Relaxed structures from a DFT study of F on O's site in amorphous In-Ga-Zn oxide (In:Ga:Zn = 1:1:4)

They can include metastable forms and reference structures, such as a clean host or a free molecule. Learned potentials proposed many of the starting structures, and made any amorphous part.

A periodic cell (FGa12In12O83Zn48, charge +1), relaxed in r2SCAN:
156
Lattice="12.551 0 0 0 12.551 0 0 0 12.551" pbc="T T T"
O 6.963 9.261 0.075
O 0.574 8.779 0.155
O 0.718 4.524 0.4
O 10.506 6.154 0.467
In 0.168 6.648 0.486
In 7.015 5.919 0.63
O 8.676 11.905 0.551
Zn 3.756 0.015 0.741
O 10.332 2.857 0.733
Zn 4.013 5.928 0.732
Zn 1.823 10.18 0.654
O 5.598 11.954 0.677
Zn 2.043 3.175 0.779
O 0.093 11.426 0.776
O 5.526 2.443 0.967
Zn 9.286 1.243 1.088
Zn 1.099 0.4 1.549
O 2.769 1.605 1.524
O 7.995 4.345 1.539
O 10.033 9.67 1.494
Zn 9.957 4.574 1.607
Zn 9.96 7.729 1.662
Zn 11.996 9.75 1.716
F 3.153 4.477 1.919
O 5.389 6.285 1.93
O 8.097 7.252 1.927
O 2.666 11.361 1.894
Ga 6.961 2.952 2.074
Zn 6.946 8.862 2.091
O 11.961 7.653 2.229
Ga 9.149 11.107 2.189
O 7.782 1.331 2.415
Zn 6.488 12.338 2.397
In 4.254 2.358 2.763
O 10.038 0.004 2.874
O 7.503 10.665 2.972
O 4.93 0.437 3.318
O 0.852 0.59 3.495
O 5.88 3.392 3.531
O 10.209 5.112 3.505
Zn 8.472 6.228 3.616
O 5.741 8.415 3.57
Zn 2.421 4.985 3.66
Ga 5.443 6.575 3.747
O 0.001 10.506 3.668
In 2.023 11.175 3.826
Zn 11.677 12.369 3.837
In 11.61 6.779 4.049
Zn 8.89 0.872 4.267
O 2.956 3.155 4.282
O 9.709 7.606 4.28
O 0.917 5.818 4.461
Zn 4.472 9.336 4.527
O 3.808 6.088 4.569
O 2.626 9.286 4.594
O 6.918 5.941 4.652
Zn 1.852 1.643 4.778
Zn 9.799 3.848 4.963
Zn 7.162 10.56 4.967
Ga 4.757 0.101 5.095
O 8.47 2.501 5.146
Zn 6.56 2.782 5.231
O 11.68 3.247 5.338
Zn 2.094 7.573 5.33
O 2.909 12.468 5.276
Ga 12.184 9.895 5.395
O 10.361 10.134 5.425
O 5.255 10.889 5.406
O 10.898 0.43 5.547
O 12.541 8.091 5.529
Zn 3.932 4.354 5.646
O 8.173 12.096 5.593
Ga 9.321 8.654 5.694
O 5.678 1.274 6.108
In 0.407 4.612 6.113
O 7.563 9.019 6.092
Ga 11.816 1.72 6.389
Zn 7.161 5.344 6.459
Zn 9.846 11.654 6.525
O 1.098 1.462 6.619
O 5.61 4.071 6.576
O 9.047 4.61 6.721
O 0.455 10.907 6.726
O 2.286 4.145 6.801
Zn 7.239 0.507 7.003
Zn 1.916 12.167 7
O 2.105 7.258 7.277
O 9.8 7.933 7.283
Zn 4.713 10.635 7.319
O 5.018 8.732 7.435
O 11.951 5.781 7.506
Zn 9.929 6.076 7.528
Zn 0.158 7.676 7.472
Ga 6.787 8.218 7.599
Zn 9.276 3.006 7.866
O 11.155 2.33 8
O 7.151 6.469 8.044
Zn 2.043 2.579 8.059
O 6.12 11.835 8.095
Zn 2.279 5.574 8.21
Ga 4.893 3.836 8.283
O 3.328 11.712 8.277
O 8.35 1.303 8.393
O 10.21 11.073 8.363
O 3.901 2.312 8.499
Zn 3.695 7.85 8.507
Zn 12.237 10.818 8.514
O 4.127 5.505 8.703
O 11.967 8.832 8.799
Zn 4.73 0.599 8.904
In 9.805 9.025 9.027
O 7.508 9.114 9.136
O 1.113 1.585 9.482
O 1.259 4.559 9.461
O 9.995 6.307 9.547
Ga 6.712 10.794 9.472
Zn 9.414 12.527 9.476
Ga 11.857 1.913 9.649
Zn 8.065 5.525 9.568
O 8.794 3.749 9.671
O 6.055 3.914 9.728
In 11.834 5.264 9.652
Zn 7.38 2.335 9.83
O 2.46 8.756 9.782
Zn 5.312 5.784 10.244
In 2.996 10.829 10.237
O 0.671 10.946 10.248
O 5.031 7.656 10.382
O 5.188 10.699 10.442
O 10.979 0.538 10.487
O 5.762 1.267 10.501
O 8.041 11.519 10.519
In 0.462 8.766 10.6
O 11.428 3.429 10.663
O 0.004 6.728 10.943
Zn 6.803 8.219 10.921
Ga 2.045 1.532 11.063
O 9.863 8.925 11.089
Zn 1.93 4.954 11.198
O 7.773 6.529 11.301
O 3.061 0.071 11.402
Zn 9.56 3.099 11.358
Zn 9.777 6.981 11.412
Zn 3.395 7.978 11.388
O 2.958 3.136 11.503
In 5.096 3.014 11.558
Zn 12.243 12.101 11.585
O 8.115 1.936 11.822
In 6.994 0.214 11.916
O 5.32 5.063 12.077
Zn 8.812 10.181 12.087
O 3.399 9.746 12.194
O 0.641 1.463 12.334
O 2.534 6.473 12.272
Zn 5.271 10.201 12.352
Zn 12.063 3.05 12.532

A periodic cell (FGa12In12O83Zn48, charge +1), relaxed in HSE06:
156
Lattice="12.551 0 0 0 12.551 0 0 0 12.551" pbc="T T T"
O 6.944 9.252 0.068
O 0.568 8.783 0.157
O 0.715 4.54 0.402
O 10.499 6.164 0.469
In 0.154 6.655 0.485
O 8.666 11.898 0.549
In 7.015 5.919 0.636
Zn 1.825 10.19 0.641
Zn 3.754 0.019 0.732
O 10.332 2.868 0.729
Zn 4.016 5.913 0.737
O 5.601 11.964 0.658
Zn 2.039 3.17 0.774
O 0.1 11.431 0.768
O 5.52 2.451 0.963
Zn 9.276 1.249 1.075
Zn 1.106 0.404 1.544
O 2.781 1.609 1.528
O 7.985 4.335 1.509
O 10.028 9.671 1.503
Zn 9.945 4.58 1.614
Zn 9.959 7.729 1.659
Zn 11.986 9.754 1.697
F 3.122 4.489 1.919
O 5.398 6.285 1.927
O 8.098 7.247 1.935
O 2.665 11.364 1.893
Ga 6.955 2.951 2.065
Zn 6.941 8.854 2.094
O 11.964 7.641 2.228
Ga 9.143 11.11 2.183
O 7.776 1.333 2.399
Zn 6.487 12.338 2.38
In 4.258 2.353 2.762
O 10.032 12.549 2.873
O 7.504 10.666 2.97
O 4.936 0.441 3.31
O 0.85 0.586 3.486
O 5.877 3.385 3.517
O 10.207 5.118 3.509
Zn 8.474 6.245 3.633
O 5.72 8.406 3.558
Zn 2.415 4.983 3.674
Ga 5.442 6.568 3.743
O 0.002 10.508 3.675
In 2.014 11.174 3.809
Zn 11.674 12.371 3.835
In 11.614 6.776 4.04
Zn 8.884 0.87 4.262
O 2.964 3.148 4.278
O 9.727 7.59 4.319
O 0.895 5.804 4.465
Zn 4.473 9.346 4.52
O 3.812 6.075 4.565
O 2.625 9.296 4.576
O 6.912 5.945 4.656
Zn 1.856 1.634 4.767
Zn 9.809 3.85 4.975
Zn 7.173 10.56 4.971
Ga 4.759 0.094 5.08
O 8.471 2.509 5.116
Zn 6.562 2.777 5.216
Zn 2.082 7.599 5.342
O 2.913 12.451 5.254
O 11.693 3.252 5.359
Ga 12.191 9.888 5.394
O 10.374 10.117 5.449
O 5.261 10.891 5.402
O 12.542 8.086 5.528
O 10.921 0.428 5.553
Zn 3.937 4.351 5.647
O 8.184 12.095 5.599
Ga 9.333 8.645 5.719
O 5.686 1.263 6.083
In 0.401 4.625 6.122
O 7.573 9.013 6.091
Ga 11.829 1.719 6.393
Zn 7.161 5.343 6.466
Zn 9.862 11.655 6.518
O 1.105 1.442 6.611
O 5.613 4.06 6.581
O 9.053 4.609 6.731
O 0.463 10.884 6.731
O 2.269 4.138 6.798
Zn 7.236 0.505 7
Zn 1.926 12.141 6.977
O 2.11 7.259 7.283
O 9.78 7.935 7.318
Zn 4.726 10.641 7.32
O 5.03 8.739 7.444
O 11.96 5.78 7.519
Zn 9.939 6.075 7.547
Zn 0.161 7.676 7.479
Ga 6.795 8.22 7.601
Zn 9.287 3.007 7.889
O 11.16 2.313 8
Zn 2.066 2.545 8.03
O 7.155 6.474 8.047
O 6.121 11.84 8.101
Zn 2.291 5.563 8.204
Ga 4.902 3.827 8.286
O 3.325 11.702 8.278
O 8.346 1.302 8.395
O 10.21 11.077 8.368
O 3.916 2.301 8.483
Zn 3.7 7.86 8.509
Zn 12.237 10.801 8.513
O 4.133 5.488 8.697
O 11.962 8.825 8.815
Zn 4.727 0.587 8.927
In 9.803 9.052 9.031
O 7.504 9.125 9.133
O 1.118 1.615 9.488
O 1.26 4.61 9.488
Ga 6.708 10.797 9.472
Zn 9.416 12.534 9.484
Ga 11.865 1.924 9.65
Zn 8.066 5.521 9.577
O 10 6.264 9.56
O 8.779 3.739 9.681
O 6.045 3.902 9.739
In 11.848 5.279 9.669
Zn 7.377 2.327 9.836
O 2.452 8.765 9.784
In 2.99 10.83 10.232
O 0.675 10.935 10.247
Zn 5.288 5.777 10.251
O 5.021 7.651 10.379
O 5.178 10.705 10.425
O 10.995 0.545 10.482
O 5.758 1.272 10.522
O 8.029 11.525 10.518
In 0.469 8.768 10.604
O 11.428 3.438 10.652
Zn 6.798 8.205 10.91
O 12.517 6.757 10.96
Ga 2.049 1.545 11.063
O 9.831 8.925 11.077
Zn 1.939 4.96 11.222
O 7.764 6.522 11.311
O 3.044 0.071 11.391
Zn 9.558 3.109 11.363
Zn 9.778 6.98 11.4
Zn 3.39 7.99 11.387
O 2.968 3.137 11.506
In 5.096 3.018 11.565
Zn 12.255 12.099 11.574
O 8.135 1.909 11.818
In 6.996 0.216 11.912
O 5.322 5.06 12.08
Zn 8.779 10.174 12.086
O 3.395 9.762 12.18
O 0.658 1.496 12.344
O 2.541 6.488 12.279
Zn 5.269 10.215 12.333
Zn 12.057 3.071 12.521

A periodic cell (FGa12In12O83Zn48, charge -1), relaxed in r2SCAN:
156
Lattice="12.551 0 0 0 12.551 0 0 0 12.551" pbc="T T T"
O 7.016 9.271 0.095
O 0.663 8.738 0.211
O 0.806 4.387 0.277
In 7.078 5.91 0.614
O 10.579 6.109 0.557
O 8.702 11.973 0.571
Zn 4.05 5.82 0.724
In 0.481 6.601 0.737
Zn 1.894 10.086 0.739
O 5.63 11.93 0.686
O 10.355 2.815 0.752
Zn 2.12 3.146 0.815
O 0.076 11.389 0.847
Zn 3.783 12.524 0.762
O 5.555 2.35 0.947
Zn 9.376 1.226 1.215
O 9.97 9.705 1.441
O 2.782 1.53 1.508
O 8.025 4.314 1.519
Zn 1.113 0.365 1.565
Zn 9.991 4.561 1.627
Zn 9.969 7.721 1.629
Zn 11.971 9.749 1.733
F 3.342 4.315 1.92
O 5.438 6.364 1.858
O 8.121 7.253 1.947
O 2.697 11.309 1.934
Ga 6.969 2.933 2.043
Zn 6.964 8.857 2.094
Ga 9.135 11.128 2.207
O 11.839 7.82 2.295
O 7.8 1.327 2.449
Zn 6.485 12.345 2.419
In 4.248 2.359 2.77
O 10.037 0.014 2.914
Zn 2.213 6.046 2.961
O 7.506 10.677 2.997
O 4.932 0.418 3.338
O 0.855 0.578 3.513
O 5.912 3.398 3.488
O 10.183 5.107 3.533
Zn 8.457 6.22 3.633
O 5.742 8.456 3.565
Ga 5.421 6.609 3.686
O 12.531 10.535 3.756
In 2.004 11.166 3.858
Zn 11.679 12.379 3.877
In 11.576 6.841 4.071
Zn 8.869 0.886 4.324
O 3.067 2.942 4.359
O 3.712 6.171 4.357
O 9.656 7.561 4.396
O 0.887 5.927 4.477
Zn 4.456 9.344 4.53
O 6.869 5.973 4.64
O 2.614 9.292 4.637
Zn 1.863 1.605 4.824
Zn 9.751 3.861 4.989
Zn 7.147 10.558 4.99
Ga 4.731 0.115 5.117
O 8.418 2.509 5.205
Zn 6.485 2.826 5.232
Zn 2.014 7.59 5.345
O 2.898 12.405 5.337
O 11.628 3.24 5.371
Zn 3.758 4.426 5.37
O 5.247 10.895 5.426
Ga 12.149 9.935 5.474
O 10.32 10.141 5.466
O 10.866 0.433 5.574
O 12.49 8.142 5.605
O 8.163 12.091 5.625
Ga 9.299 8.655 5.767
In 0.42 4.619 6.011
O 5.675 1.279 6.126
O 7.545 9.038 6.149
Ga 11.795 1.72 6.417
O 5.479 4.161 6.466
Zn 7.099 5.364 6.456
Zn 9.828 11.657 6.577
O 1.067 1.446 6.652
O 9.008 4.634 6.739
O 2.267 4.153 6.765
O 0.413 10.935 6.815
Zn 7.224 0.519 7.021
Zn 1.896 12.171 7.061
O 2.093 7.271 7.286
O 9.794 7.918 7.34
Zn 4.709 10.63 7.338
O 11.98 5.737 7.522
Zn 9.985 6.051 7.535
Zn 0.135 7.648 7.508
O 5.013 8.729 7.473
Ga 6.779 8.224 7.654
Zn 9.266 3.018 7.875
O 11.12 2.28 8.034
Zn 1.996 2.613 8.072
O 7.138 6.467 8.066
O 6.123 11.823 8.112
Ga 4.813 3.864 8.175
Zn 2.235 5.561 8.165
O 3.326 11.699 8.312
O 8.351 1.296 8.407
O 3.865 2.314 8.443
O 10.207 11.044 8.402
Zn 3.699 7.778 8.502
Zn 12.238 10.785 8.609
O 4.084 5.541 8.707
Zn 4.705 0.614 8.889
O 11.99 8.789 8.873
In 9.825 8.992 9.085
O 7.537 9.124 9.167
O 1.262 4.492 9.422
O 1.11 1.545 9.496
Ga 6.72 10.801 9.502
Zn 9.406 12.517 9.496
O 5.992 3.877 9.627
Zn 8.128 5.579 9.58
O 10.056 6.314 9.566
Ga 11.853 1.868 9.673
O 8.786 3.778 9.664
In 11.879 5.25 9.714
Zn 7.353 2.363 9.794
O 2.496 8.709 9.803
Zn 5.341 5.732 10.22
In 3.011 10.774 10.265
O 0.689 10.881 10.316
O 5.152 7.612 10.393
O 5.192 10.642 10.447
O 10.984 0.481 10.503
O 5.752 1.218 10.478
O 8.043 11.523 10.56
O 11.408 3.388 10.673
In 0.506 8.672 10.672
Zn 6.898 8.197 10.959
Ga 2.049 1.459 11.08
O 12.511 6.679 11.113
O 9.902 8.909 11.136
Zn 1.99 4.826 11.154
O 7.899 6.534 11.331
O 3.067 0 11.426
Zn 9.548 3.095 11.367
Zn 3.507 7.938 11.374
O 3.004 3.035 11.482
In 5.133 2.968 11.538
Zn 9.982 6.946 11.471
Zn 12.265 12.057 11.632
O 8.03 2.03 11.76
In 7.018 0.256 11.949
O 5.414 4.995 12.062
O 2.685 6.358 12.095
Zn 8.858 10.182 12.141
O 3.456 9.684 12.226
O 0.617 1.347 12.31
Zn 5.314 10.18 12.358
Zn 12.09 2.981 12.533

A periodic cell (FGa12In12O83Zn48, charge -1), relaxed in HSE06:
156
Lattice="12.551 0 0 0 12.551 0 0 0 12.551" pbc="T T T"
O 6.987 9.252 0.091
O 0.651 8.74 0.206
O 0.81 4.379 0.278
O 10.542 6.117 0.53
In 7.086 5.908 0.62
O 8.676 11.957 0.57
O 10.361 2.826 0.748
Zn 4.072 5.787 0.723
Zn 1.881 10.105 0.719
O 5.626 11.931 0.67
Zn 2.136 3.149 0.808
In 0.546 6.618 0.757
O 0.085 11.383 0.847
Zn 3.776 12.521 0.756
O 5.555 2.346 0.929
Zn 9.334 1.239 1.156
O 9.952 9.709 1.439
O 2.792 1.532 1.503
O 8.018 4.297 1.478
Zn 1.12 0.367 1.566
Zn 9.986 4.572 1.626
Zn 9.971 7.717 1.601
Zn 11.95 9.747 1.716
O 5.454 6.371 1.846
F 3.354 4.304 1.916
O 2.69 11.309 1.939
Ga 6.963 2.929 2.025
O 8.126 7.25 1.955
Zn 6.957 8.846 2.099
Ga 9.127 11.137 2.202
O 11.82 7.827 2.299
O 7.792 1.325 2.427
Zn 6.484 12.339 2.402
In 4.256 2.345 2.763
O 10.029 0.013 2.909
Zn 2.188 6.058 2.973
O 7.507 10.676 2.998
O 4.936 0.413 3.328
O 0.852 0.58 3.505
O 5.91 3.388 3.465
O 10.184 5.118 3.528
Zn 8.463 6.243 3.649
O 5.718 8.445 3.554
Ga 5.417 6.601 3.675
O 12.529 10.547 3.78
In 1.992 11.165 3.848
Zn 11.672 12.39 3.871
In 11.577 6.856 4.064
Zn 8.858 0.892 4.303
O 3.714 6.154 4.336
O 3.095 2.914 4.359
O 0.866 5.95 4.511
O 9.674 7.526 4.474
Zn 4.457 9.35 4.535
O 6.862 5.974 4.633
O 2.611 9.298 4.62
Zn 1.867 1.596 4.817
Zn 9.765 3.871 4.996
Zn 7.16 10.566 4.998
Ga 4.729 0.11 5.101
O 8.421 2.526 5.163
Zn 6.486 2.823 5.211
O 2.898 12.386 5.32
O 11.644 3.258 5.392
Zn 3.76 4.416 5.359
Zn 1.984 7.628 5.375
O 5.252 10.898 5.423
Ga 12.151 9.947 5.491
O 10.325 10.133 5.5
O 10.894 0.44 5.582
O 12.479 8.157 5.623
O 8.173 12.102 5.626
Ga 9.312 8.652 5.809
In 0.411 4.644 6.03
O 5.681 1.271 6.098
O 7.554 9.037 6.149
Ga 11.812 1.73 6.42
O 5.489 4.153 6.466
Zn 7.103 5.366 6.452
O 1.078 1.447 6.65
Zn 9.842 11.674 6.572
O 2.252 4.158 6.75
O 9.018 4.633 6.755
O 0.418 10.926 6.837
Zn 7.22 0.521 7.016
Zn 1.902 12.166 7.049
O 2.089 7.279 7.306
Zn 4.715 10.637 7.339
O 9.769 7.927 7.395
O 11.986 5.746 7.541
Zn 0.129 7.657 7.527
O 5.021 8.736 7.472
Zn 9.994 6.056 7.56
Ga 6.783 8.227 7.651
Zn 9.28 3.02 7.901
O 11.128 2.268 8.036
Zn 2.009 2.616 8.069
O 7.145 6.474 8.059
O 6.118 11.834 8.116
Ga 4.83 3.863 8.174
Zn 2.25 5.553 8.157
O 3.323 11.695 8.315
O 8.347 1.298 8.406
O 3.877 2.317 8.432
O 10.205 11.058 8.41
Zn 3.716 7.784 8.511
Zn 12.239 10.776 8.627
O 4.092 5.53 8.698
Zn 4.697 0.613 8.901
O 11.976 8.787 8.908
In 9.814 9.041 9.097
O 7.523 9.138 9.16
O 1.267 4.496 9.417
O 1.116 1.552 9.501
Ga 6.71 10.807 9.498
Zn 9.403 12.528 9.513
O 5.991 3.869 9.633
Zn 8.117 5.561 9.575
O 10.069 6.252 9.59
Ga 11.863 1.869 9.672
O 8.772 3.762 9.685
In 11.9 5.252 9.736
Zn 7.357 2.352 9.81
O 2.496 8.722 9.803
Zn 5.309 5.723 10.239
In 3.004 10.777 10.262
O 0.701 10.868 10.327
O 5.135 7.609 10.371
O 5.182 10.645 10.434
O 11.002 0.479 10.496
O 5.756 1.229 10.492
O 8.026 11.525 10.556
O 11.42 3.386 10.664
In 0.525 8.655 10.675
Zn 6.88 8.192 10.938
Ga 2.051 1.465 11.082
O 0.045 6.656 11.114
O 9.845 8.895 11.127
Zn 1.964 4.845 11.163
O 7.856 6.522 11.322
O 3.062 0.001 11.414
Zn 9.556 3.111 11.376
Zn 3.505 7.952 11.372
O 3.007 3.034 11.477
In 5.119 2.967 11.535
Zn 9.92 6.934 11.454
Zn 12.285 12.059 11.629
O 8.089 1.963 11.771
In 7.007 0.246 11.941
O 5.432 4.976 12.063
O 2.727 6.356 12.091
O 3.445 9.698 12.217
Zn 8.821 10.166 12.156
O 0.627 1.347 12.313
Zn 5.305 10.187 12.345
Zn 12.093 2.981 12.525
